Relaxed surfaces of Hf2Co2Zn (P4/mbm)

Miller indices refer to the conventional cell with roughly a = 6.8 Å, c = 3.3 Å. A slab's termination, or an adsorbate's site, needn't be the most stable one. Unless it was free, the lattice is the bulk crystal's, which may come from another functional.

A (211) slab (40 Co, 40 Hf and 20 Zn atoms), relaxed in r2SCAN with the first 34 atoms held:
100
Lattice="10.282 0 0 -3.1402 13.5498 0 0 0 25.5492" pbc="T T F"
Zn 8.189 0.716 11.284
Zn 1.477 7.491 11.284
Hf 2.669 4.793 12.01
Hf 6.24 11.568 12.01
Co 4.833 3.247 12.097
Co 8.35 4.919 12.142
Co -1.878 10.022 12.097
Co 1.639 11.694 12.142
Hf 5.356 0.745 12.328
Hf -1.355 7.52 12.328
Zn 2.524 1.786 12.411
Zn 6.095 8.561 12.411
Hf -0.308 2.828 12.494
Hf 3.263 9.603 12.494
Co 0.215 0.326 12.726
Co 0.269 5.429 12.68
Co 3.786 7.101 12.726
Co 3.84 12.204 12.68
Hf 5.95 5.554 12.812
Hf -0.761 12.329 12.812
Zn 7.142 2.856 13.539
Zn 0.431 9.631 13.539
Hf 8.333 0.159 14.266
Hf 1.622 6.934 14.266
Co 3.733 0.284 14.398
Co 3.786 5.387 14.352
Co 7.304 7.059 14.398
Co 7.357 12.162 14.352
Hf 4.31 2.885 14.583
Hf 7.881 9.66 14.583
Zn 1.477 3.927 14.666
Hf 8.927 4.968 14.749
Zn 5.048 10.701 14.666
Hf 2.216 11.743 14.749
Hf 4.716 0.347 7.7
Co 0.138 0.657 7.698
Co 0.196 5.71 7.685
Hf 8.287 7.122 7.7
Co 3.708 7.432 7.698
Co 3.767 12.485 7.685
Hf 0.743 3.235 7.931
Hf 4.314 10.01 7.931
Zn 8.224 4.233 8.012
Zn 1.513 11.008 8.012
Hf 5.51 5.354 8.139
Hf -1.201 12.129 8.139
Co 2.336 1.098 8.177
Co 5.911 2.784 8.153
Co 5.907 7.873 8.177
Co -0.8 9.559 8.153
Hf 7.978 1.225 8.384
Hf 1.267 8 8.384
Zn 2.541 5.355 8.998
Zn 6.112 12.129 8.998
Co 5.839 1.145 9.825
Hf 3.71 2.623 9.784
Co 9.392 2.723 9.849
Co -0.872 7.92 9.825
Hf 7.281 9.398 9.784
Co 2.681 9.498 9.849
Hf -0.291 5.402 10.048
Hf 3.28 12.177 10.048
Hf 0.763 0.703 10.207
Zn 7.143 6.421 10.234
Hf 4.334 7.478 10.207
Zn 0.432 13.196 10.234
Co 1.319 3.304 10.404
Co 4.89 10.079 10.404
Co 4.831 4.97 10.451
Co -1.88 11.745 10.451
Hf 6.991 3.409 10.553
Hf 0.28 10.184 10.553
Co 5.942 0.841 14.963
Hf 1.321 1 14.971
Co 9.451 2.465 15.012
Co -0.769 7.616 14.963
Hf 4.891 7.775 14.971
Co 2.739 9.24 15.012
Zn 6.073 5.029 15.883
Zn -0.638 11.803 15.883
Hf 7.349 2.288 16.459
Hf 0.638 9.063 16.459
Co 9.438 0.699 16.68
Co 2.72 2.389 16.665
Hf 3.161 5.004 16.726
Co 2.727 7.474 16.68
Co 6.291 9.164 16.665
Hf 6.732 11.779 16.726
Zn 0.434 6.057 16.808
Zn 4.005 12.832 16.808
Hf 4.337 0.351 16.887
Hf 7.908 7.126 16.887
Co 4.947 2.929 17.1
Hf 0.346 3.121 17.147
Co 8.453 4.526 17.129
Co -1.764 9.704 17.1
Hf 3.917 9.896 17.147
Co 1.742 11.3 17.129
Zn 1.423 0.398 17.658
Zn 4.994 7.172 17.658

A (201) slab (40 Co, 40 Hf and 20 Zn atoms), relaxed in r2SCAN with the first 36 atoms held:
100
Lattice="11.7477 0 0 -3.6646 11.2346 0 0 0 25.6671" pbc="T T F"
Hf 1.482 0.363 10.791
Hf 9.961 3.974 10.797
Hf 5.523 5.981 10.791
Hf 2.255 9.591 10.797
Co 0.565 2.749 11.025
Co 7.402 4.097 11.02
Co 4.607 8.367 11.025
Co -0.304 9.714 11.02
Co 6.439 0.517 12.261
Co 3.644 4.787 12.266
Co -1.267 6.135 12.261
Co 7.686 10.404 12.266
Hf 5.523 2.903 12.495
Hf 1.085 4.91 12.489
Hf -2.183 8.521 12.495
Hf 5.127 10.528 12.489
Zn 2.586 2.292 12.834
Zn 8.46 2.292 12.834
Zn 0.754 7.91 12.834
Zn 6.628 7.91 12.834
Hf -0.351 1.682 13.172
Hf 8.129 5.292 13.178
Hf 3.691 7.299 13.172
Hf 0.422 10.909 13.178
Co -1.267 4.068 13.406
Co 5.57 5.415 13.401
Co 2.775 9.685 13.406
Co -2.136 11.033 13.401
Co 9.518 0.488 14.647
Co 4.607 1.836 14.642
Co 1.812 6.105 14.647
Co 8.649 7.453 14.642
Hf 6.959 0.611 14.87
Hf 3.691 4.222 14.876
Hf -0.747 6.229 14.87
Hf 7.732 9.839 14.876
Co 7.225 2.124 7.606
Co 2.368 3.559 7.598
Co -0.481 7.742 7.606
Co 6.41 9.176 7.598
Hf 9.258 0.34 7.912
Hf 4.691 2.162 7.914
Hf 1.552 5.957 7.912
Hf 8.732 7.78 7.914
Zn 4.406 5.233 8.203
Zn -1.438 5.278 8.21
Zn -3.3 10.85 8.203
Zn 2.603 10.896 8.21
Hf -0.033 2.612 8.503
Hf 7.373 4.726 8.499
Hf 4.009 8.229 8.503
Hf -0.333 10.343 8.499
Co 2.307 1.435 8.586
Co 9.195 2.846 8.588
Co 6.348 7.052 8.586
Co 1.489 8.463 8.588
Co 5.483 3.434 9.846
Co 0.597 4.812 9.838
Co -2.223 9.051 9.846
Co 4.638 10.43 9.838
Hf 7.381 1.611 10.089
Hf 2.907 3.554 10.086
Hf -0.325 7.229 10.089
Hf 6.948 9.171 10.086
Zn 4.404 0.987 10.502
Zn 10.271 0.981 10.502
Zn 2.565 6.598 10.502
Zn 8.445 6.605 10.502
Zn 0.769 3.597 15.165
Zn 6.649 3.604 15.165
Zn -1.057 9.221 15.165
Zn 4.811 9.215 15.165
Hf 2.266 1.031 15.581
Hf 9.539 2.974 15.578
Hf 6.308 6.648 15.581
Hf 1.833 8.591 15.578
Co -0.311 1.151 15.821
Co 8.617 5.39 15.829
Co 3.731 6.768 15.821
Co 0.911 11.007 15.829
Co 7.725 1.739 17.079
Co 2.866 3.15 17.082
Co 0.019 7.356 17.079
Co 6.908 8.767 17.082
Hf 5.205 1.973 17.164
Hf 1.841 5.476 17.168
Hf 9.247 7.591 17.164
Hf 5.883 11.094 17.168
Zn -1.095 4.924 17.457
Zn 4.808 4.97 17.464
Zn 2.946 10.541 17.457
Zn -2.898 10.587 17.464
Hf 0.482 2.423 17.753
Hf 7.662 4.245 17.755
Hf 4.523 8.04 17.753
Hf -0.044 9.863 17.755
Co 2.804 1.026 18.069
Co 9.696 2.46 18.061
Co 6.846 6.643 18.069
Co 1.989 8.078 18.061

A (210) slab (32 Co, 32 Hf and 16 Zn atoms, net moment 0.7 μB), relaxed in r2SCAN with the first 30 atoms held:
80
Lattice="3.2806 0 0 0 30.8418 0 0 0 27.65" pbc="T T F"
Co 0 9.653 11.839
Co 0 25.074 11.839
Co 0 5.759 11.902
Co 0 21.18 11.902
Zn 0 12.369 12.272
Zn 0 27.79 12.272
Co 0 3.558 12.642
Co 0 18.979 12.642
Co 0 15.084 12.705
Co 0 30.505 12.705
Hf 1.64 1.681 13.273
Hf 1.64 17.102 13.273
Hf 1.64 10.282 13.711
Hf 1.64 25.703 13.711
Zn 0 7.75 13.825
Zn 0 23.171 13.825
Hf 1.64 5.219 13.939
Hf 1.64 20.639 13.939
Hf 1.64 13.82 14.377
Hf 1.64 29.241 14.377
Co 0 0.416 14.945
Co 0 15.837 14.945
Co 0 11.943 15.008
Co 0 27.364 15.008
Zn 0 3.132 15.378
Zn 0 18.553 15.378
Co 0 9.742 15.748
Co 0 25.163 15.748
Co 0 5.848 15.811
Co 0 21.269 15.811
Hf 1.64 13.517 7.757
Hf 1.64 28.932 7.836
Zn 0 10.881 7.922
Hf 1.64 1.594 8.386
Hf 1.64 16.999 8.36
Co 0 3.632 8.643
Co 0 19.034 8.64
Co 0 15.159 8.699
Co 0 30.575 8.742
Co 0 8.708 9.333
Zn 0 6.112 9.396
Zn 0 21.487 9.383
Co 0 24.017 9.412
Co 0 12.759 9.564
Co 0 28.127 9.55
Hf 1.64 10.802 10.294
Hf 1.64 26.224 10.252
Hf 1.64 3.946 10.621
Hf 1.64 19.359 10.621
Zn 0 1.525 10.783
Hf 1.64 14.48 10.776
Zn 0 16.945 10.772
Hf 1.64 29.876 10.79
Hf 1.64 7.741 11.335
Hf 1.64 23.137 11.339
Hf 1.64 7.784 16.311
Hf 1.64 23.181 16.315
Hf 1.64 1.046 16.86
Zn 0 13.976 16.878
Hf 1.64 16.441 16.874
Zn 0 29.397 16.867
Hf 1.64 11.563 17.029
Hf 1.64 26.975 17.029
Hf 1.64 4.697 17.398
Hf 1.64 20.12 17.356
Co 0 2.794 18.1
Co 0 18.163 18.086
Co 0 6.905 18.238
Zn 0 9.434 18.267
Co 0 22.214 18.317
Zn 0 24.809 18.254
Co 0 0.347 18.908
Co 0 11.888 19.01
Co 0 15.763 18.951
Co 0 27.29 19.007
Hf 1.64 13.923 19.29
Hf 1.64 29.328 19.264
Zn 0 20.041 19.728
Hf 1.64 1.989 19.814
Hf 1.64 17.404 19.893

A (110) slab (16 Co, 16 Hf and 8 Zn atoms), relaxed in r2SCAN with the first 22 atoms held:
40
Lattice="3.2806 0 0 0 9.7446 0 0 0 34.6567" pbc="T T F"
Zn 0 0 12.414
Zn 0 4.872 12.414
Hf 1.64 7.308 13.113
Co 0 2.436 13.69
Hf 1.64 0.705 14.871
Hf 1.64 4.167 14.871
Co 0 6.147 14.871
Co 0 8.469 14.871
Co 0 2.436 16.053
Hf 1.64 7.308 16.63
Zn 0 0 17.328
Zn 0 4.872 17.328
Hf 1.64 2.436 18.027
Co 0 7.308 18.604
Co 0 1.275 19.785
Co 0 3.597 19.785
Hf 1.64 5.577 19.785
Hf 1.64 9.04 19.785
Co 0 7.308 20.967
Hf 1.64 2.436 21.544
Zn 0 0 22.242
Zn 0 4.872 22.242
Zn 0 0.151 7.735
Hf 1.64 2.583 8.454
Co 0 7.504 8.505
Co 0 1.214 9.927
Co 0 3.745 9.877
Hf 1.64 5.68 9.951
Hf 1.64 8.916 10.097
Co 0 7.225 11.15
Hf 1.64 2.451 11.655
Hf 1.64 7.323 23.002
Co 0 2.352 23.507
Hf 1.64 4.044 24.56
Hf 1.64 0.808 24.705
Co 0 6.086 24.73
Co 0 8.617 24.779
Co 0 2.632 26.152
Hf 1.64 7.455 26.203
Zn 0 5.024 26.922

A (210) slab (32 Co, 32 Hf and 16 Zn atoms), relaxed in r2SCAN with the first 30 atoms held:
80
Lattice="3.2806 0 0 0 30.8418 0 0 0 27.0513" pbc="T T F"
Hf 1.64 7.865 11.606
Hf 1.64 23.286 11.606
Hf 1.64 1.045 12.044
Hf 1.64 16.466 12.044
Zn 0 13.935 12.158
Zn 0 29.355 12.158
Hf 1.64 11.403 12.272
Hf 1.64 26.824 12.272
Hf 1.64 4.583 12.71
Hf 1.64 20.004 12.71
Co 0 2.706 13.341
Co 0 6.601 13.278
Co 0 18.127 13.341
Co 0 22.021 13.278
Zn 0 9.316 13.711
Zn 0 24.737 13.711
Co 0 0.505 14.081
Co 0 12.032 14.144
Co 0 15.926 14.081
Co 0 27.453 14.144
Hf 1.64 14.05 14.712
Hf 1.64 29.47 14.712
Hf 1.64 7.23 15.149
Hf 1.64 22.651 15.149
Zn 0 4.698 15.263
Zn 0 20.119 15.263
Hf 1.64 2.166 15.378
Hf 1.64 17.587 15.378
Hf 1.64 10.767 15.815
Hf 1.64 26.188 15.815
Zn 0 12.346 7.8
Co 0 14.817 7.767
Zn 0 27.767 7.8
Co 0 30.238 7.767
Hf 1.64 1.502 8.122
Hf 1.64 16.923 8.122
Co 0 3.371 8.536
Co 0 18.792 8.536
Hf 1.64 5.226 9.013
Hf 1.64 20.647 9.013
Zn 0 7.736 9.246
Hf 1.64 10.24 9.185
Zn 0 23.157 9.246
Hf 1.64 25.661 9.185
Hf 1.64 14.119 9.705
Hf 1.64 29.54 9.705
Co 0 0.804 10.002
Co 0 16.225 10.002
Co 0 12.1 10.19
Co 0 27.521 10.19
Zn 0 3.167 10.822
Zn 0 18.588 10.822
Co 0 5.746 10.916
Co 0 21.167 10.916
Co 0 9.717 10.958
Co 0 25.137 10.958
Co 0 8.928 16.441
Co 0 12.824 16.428
Co 0 24.349 16.441
Co 0 28.245 16.428
Zn 0 0.05 16.735
Zn 0 15.471 16.735
Co 0 2.731 17.295
Co 0 6.579 17.257
Co 0 18.152 17.295
Co 0 22 17.257
Hf 1.64 4.692 17.774
Hf 1.64 20.113 17.774
Hf 1.64 8.314 18.19
Zn 0 10.913 18.185
Hf 1.64 13.524 18.228
Hf 1.64 23.735 18.19
Zn 0 26.334 18.185
Hf 1.64 28.945 18.228
Hf 1.64 1.374 18.76
Hf 1.64 16.795 18.76
Co 0 3.406 19.596
Co 0 18.827 19.596
Co 0 14.949 19.656
Co 0 30.37 19.656

A (111) slab (32 Co, 32 Hf and 16 Zn atoms), relaxed in r2SCAN with the first 32 atoms held:
80
Lattice="9.7446 0 0 0 11.8172 0 0 0 25.5262" pbc="T T F"
Hf 2.436 2.151 10.616
Hf 7.308 8.06 10.616
Co 2.436 4.704 10.884
Co 7.308 10.613 10.884
Hf 5.577 0.689 11.593
Hf 9.04 0.689 11.593
Zn 0 3.643 11.593
Zn 4.872 3.643 11.593
Hf 0.705 6.597 11.593
Hf 4.167 6.597 11.593
Zn 0 9.552 11.593
Zn 4.872 9.552 11.593
Co 7.308 2.582 12.301
Co 2.436 8.491 12.301
Hf 7.308 5.135 12.569
Hf 2.436 11.043 12.569
Co 1.275 1.599 12.957
Co 3.597 1.599 12.957
Co 6.147 7.508 12.957
Co 8.469 7.508 12.957
Hf 2.436 3.973 13.345
Hf 7.308 9.882 13.345
Co 7.308 0.617 13.613
Co 2.436 6.526 13.613
Hf 5.577 2.51 14.321
Hf 9.04 2.51 14.321
Zn 0 5.465 14.321
Zn 4.872 5.465 14.321
Hf 0.705 8.419 14.321
Hf 4.167 8.419 14.321
Zn 0 11.373 14.321
Zn 4.872 11.373 14.321
Co 6.124 3.61 7.72
Co 8.493 3.61 7.72
Co 1.252 9.519 7.72
Co 3.621 9.519 7.72
Hf 2.436 0.125 8.114
Hf 7.308 6.034 8.114
Co 2.436 2.886 8.229
Co 7.308 8.795 8.229
Zn 0.047 1.791 8.947
Zn 4.825 1.791 8.947
Hf 0.718 4.705 8.941
Hf 4.154 4.705 8.941
Zn 4.919 7.699 8.947
Zn 9.698 7.699 8.947
Hf 5.591 10.614 8.941
Hf 9.026 10.614 8.941
Co 7.308 0.803 9.413
Co 2.436 6.712 9.413
Hf 7.308 3.354 9.926
Hf 2.436 9.263 9.926
Co 6.055 5.67 10.208
Co 8.562 5.67 10.208
Co 1.183 11.579 10.208
Co 3.69 11.579 10.208
Co 7.308 4.359 15.064
Co 2.436 10.268 15.064
Hf 2.436 1.048 15.288
Hf 7.308 6.956 15.288
Co 1.173 3.478 15.738
Co 3.699 3.478 15.738
Co 6.046 9.387 15.738
Co 8.571 9.387 15.738
Hf 2.436 5.727 16.012
Hf 7.308 11.636 16.012
Co 7.308 2.389 16.439
Co 2.436 8.298 16.439
Zn 0.022 1.428 16.921
Zn 4.85 1.428 16.921
Hf 5.604 4.468 16.908
Hf 9.013 4.468 16.908
Zn 4.895 7.336 16.921
Zn 9.722 7.336 16.921
Hf 0.732 10.376 16.908
Hf 4.141 10.376 16.908
Co 2.436 0.421 17.619
Co 7.308 6.329 17.619
Hf 2.436 2.865 17.698
Hf 7.308 8.774 17.698

A (001) slab (32 Co, 32 Hf and 16 Zn atoms), relaxed in r2SCAN with the first 40 atoms held:
80
Lattice="9.7446 0 0 0 9.8283 0 0 0 26.4822" pbc="T T F"
Zn 0 0 10.781
Zn 4.872 0 10.781
Co 2.436 1.276 10.781
Co 6.147 2.457 10.781
Co 8.469 2.457 10.781
Co 2.436 3.638 10.781
Zn 0 4.914 10.781
Zn 4.872 4.914 10.781
Co 7.308 6.19 10.781
Co 1.275 7.371 10.781
Co 3.597 7.371 10.781
Co 7.308 8.553 10.781
Hf 7.308 0.698 12.421
Hf 0.705 2.457 12.421
Hf 4.167 2.457 12.421
Hf 7.308 4.216 12.421
Hf 2.436 5.613 12.421
Hf 5.577 7.371 12.421
Hf 9.04 7.371 12.421
Hf 2.436 9.13 12.421
Zn 0 0 14.061
Zn 4.872 0 14.061
Co 2.436 1.276 14.061
Co 6.147 2.457 14.061
Co 8.469 2.457 14.061
Co 2.436 3.638 14.061
Zn 0 4.914 14.061
Zn 4.872 4.914 14.061
Co 7.308 6.19 14.061
Co 1.275 7.371 14.061
Co 3.597 7.371 14.061
Co 7.308 8.553 14.061
Hf 7.308 0.698 15.702
Hf 0.705 2.457 15.702
Hf 4.167 2.457 15.702
Hf 7.308 4.216 15.702
Hf 2.436 5.613 15.702
Hf 5.577 7.371 15.702
Hf 9.04 7.371 15.702
Hf 2.436 9.13 15.702
Co 2.436 1.226 7.479
Co 6.102 2.457 7.49
Co 8.515 2.457 7.49
Co 2.436 3.688 7.479
Co 7.308 6.14 7.479
Co 1.23 7.371 7.49
Co 3.643 7.371 7.49
Co 7.308 8.602 7.479
Zn 0 0 7.66
Zn 4.872 0 7.66
Zn 0 4.914 7.66
Zn 4.872 4.914 7.66
Hf 7.308 0.742 9.126
Hf 0.744 2.457 9.125
Hf 4.128 2.457 9.125
Hf 7.308 4.172 9.126
Hf 2.436 5.656 9.126
Hf 5.617 7.371 9.125
Hf 9 7.371 9.125
Hf 2.436 9.087 9.126
Zn 0 0 17.284
Zn 4.872 0 17.284
Zn 0 4.914 17.284
Zn 4.872 4.914 17.284
Co 2.436 1.186 17.408
Co 6.046 2.457 17.405
Co 8.571 2.457 17.405
Co 2.436 3.728 17.408
Co 7.308 6.1 17.408
Co 1.174 7.371 17.405
Co 3.698 7.371 17.405
Co 7.308 8.642 17.408
Hf 7.308 0.811 18.784
Hf 0.805 2.457 18.79
Hf 4.068 2.457 18.79
Hf 7.308 4.103 18.784
Hf 2.436 5.726 18.784
Hf 5.677 7.371 18.79
Hf 8.94 7.371 18.79
Hf 2.436 9.017 18.784

A (111) slab (32 Co, 32 Hf and 16 Zn atoms), relaxed in r2SCAN with the first 32 atoms held:
80
Lattice="9.7446 0 0 0 11.8172 0 0 0 25.914" pbc="T T F"
Co 2.436 2.883 10.884
Co 7.308 8.791 10.884
Zn 0 1.822 11.593
Zn 4.872 1.822 11.593
Hf 0.705 4.776 11.593
Hf 4.167 4.776 11.593
Zn 0 7.73 11.593
Zn 4.872 7.73 11.593
Hf 5.577 10.684 11.593
Hf 9.04 10.684 11.593
Co 7.308 0.76 12.301
Co 2.436 6.669 12.301
Hf 7.308 3.313 12.569
Hf 2.436 9.222 12.569
Co 6.147 5.687 12.957
Co 8.469 5.687 12.957
Co 1.275 11.595 12.957
Co 3.597 11.595 12.957
Hf 2.436 2.151 13.345
Hf 7.308 8.06 13.345
Co 2.436 4.704 13.613
Co 7.308 10.613 13.613
Hf 5.577 0.689 14.321
Hf 9.04 0.689 14.321
Zn 0 3.643 14.321
Zn 4.872 3.643 14.321
Hf 0.705 6.597 14.321
Hf 4.167 6.597 14.321
Zn 0 9.552 14.321
Zn 4.872 9.552 14.321
Co 7.308 2.582 15.03
Co 2.436 8.491 15.03
Co 6.127 1.786 7.694
Co 8.49 1.786 7.694
Hf 7.308 4.198 8.031
Co 2.436 1.073 8.245
Co 7.308 6.769 8.234
Hf 2.436 10.293 8.207
Zn 0.018 11.762 8.944
Zn 4.855 11.762 8.944
Hf 0.703 2.877 8.953
Hf 4.169 2.877 8.953
Zn 4.916 5.827 8.969
Zn 9.701 5.827 8.969
Hf 5.617 8.676 9.006
Hf 9 8.676 9.006
Co 7.308 10.723 9.409
Co 2.436 4.888 9.477
Hf 7.308 1.459 9.892
Hf 2.436 7.453 9.911
Co 1.169 9.735 10.139
Co 3.703 9.735 10.139
Co 6.123 3.796 10.24
Co 8.494 3.796 10.24
Hf 2.436 0.305 10.622
Hf 7.308 6.224 10.6
Hf 7.308 5.16 15.292
Hf 2.436 11.058 15.313
Co 1.25 1.668 15.674
Co 3.623 1.668 15.674
Co 6.041 7.546 15.775
Co 8.576 7.546 15.775
Hf 2.436 4.005 16.023
Hf 7.308 9.829 16.003
Co 7.308 0.576 16.437
Co 2.436 6.558 16.505
Hf 0.745 8.605 16.908
Hf 4.127 8.605 16.908
Zn 0.043 11.455 16.945
Zn 4.829 11.455 16.945
Hf 5.575 2.587 16.962
Hf 9.042 2.587 16.962
Zn 4.89 5.519 16.97
Zn 9.727 5.519 16.97
Co 7.308 4.391 17.67
Hf 7.308 6.988 17.707
Co 2.436 10.511 17.679
Hf 2.436 1.267 17.881
Co 1.254 3.678 18.22
Co 3.618 3.678 18.22

A (100) slab (16 Co, 16 Hf and 8 Zn atoms), relaxed in r2SCAN with the first 14 atoms held:
40
Lattice="3.2806 0 0 0 13.8403 0 0 0 28.0153" pbc="T T F"
Co 0 4.358 11.792
Co 0 11.278 11.792
Hf 1.64 2.3 12.189
Hf 1.64 9.22 12.189
Hf 1.64 5.76 13.182
Hf 1.64 12.68 13.182
Co 0 0.906 13.595
Co 0 7.826 13.595
Zn 0 3.549 14.42
Zn 0 10.469 14.42
Co 0 6.191 15.244
Co 0 13.112 15.244
Hf 1.64 1.338 15.658
Hf 1.64 8.258 15.658
Zn 0 3.476 7.848
Zn 0 10.396 7.848
Co 0 6.051 8.174
Co 0 12.971 8.174
Hf 1.64 1.068 8.866
Hf 1.64 7.988 8.866
Hf 1.64 4.877 9.841
Hf 1.64 11.797 9.841
Co 0 2.602 10.109
Co 0 9.522 10.109
Zn 0 0.069 11.038
Zn 0 6.989 11.038
Hf 1.64 4.816 16.697
Hf 1.64 11.736 16.697
Co 0 2.763 17.071
Co 0 9.683 17.071
Zn 0 0.136 17.806
Zn 0 7.057 17.806
Co 0 4.441 18.792
Co 0 11.361 18.792
Hf 1.64 2.274 19.053
Hf 1.64 9.194 19.053
Hf 1.64 6.019 19.918
Hf 1.64 12.939 19.918
Co 0 0.935 20.619
Co 0 7.855 20.619
